Relaxed crystal structures

AlPS4 (I-4), relaxed in r2SCAN+rVV10:
{"group": "I-4", "cell": {"a": 5.514, "c": 8.721}, "sites": [["P", "2a", 0, 0, 0], ["Al", "2c", 0, 0.5, 0.25], ["S", "8g", 0.2271, 0.2205, 0.1239]]}

InAsO4 (I-4), relaxed in r2SCAN+rVV10:
{"group": "I-4", "cell": {"a": 5.568, "c": 6.693}, "sites": [["As", "2a", 0, 0, 0], ["In", "2c", 0, 0.5, 0.25], ["O", "8g", 0.1614, 0.2011, 0.1328]]}

AlO(NO3) (P21/m), relaxed in r2SCAN+rVV10:
{"group": "P2_1/m", "cell": {"a": 4.443, "b": 3.49, "c": 9.579, "beta": 111.22}, "sites": [["Al", "2e", 1.0985, 0.25, 0.1173], ["N", "2e", 0.7732, 0.25, 0.3074], ["O", "2e", -0.015, 0.25, 0.9101], ["O", "2e", 0.5536, 0.25, 0.1727], ["O", "2e", 0.0605, 0.25, 0.3108], ["O", "2e", 0.7082, 0.25, 0.4181]]}

AlSbO4 (I-4), relaxed in r2SCAN+rVV10:
{"group": "I-4", "cell": {"a": 5.298, "c": 7.849}, "sites": [["Sb", "2a", 0, 0, 0], ["Al", "2c", 0, 0.5, 0.25], ["O", "8g", 0.1387, 0.2591, 0.1301]]}
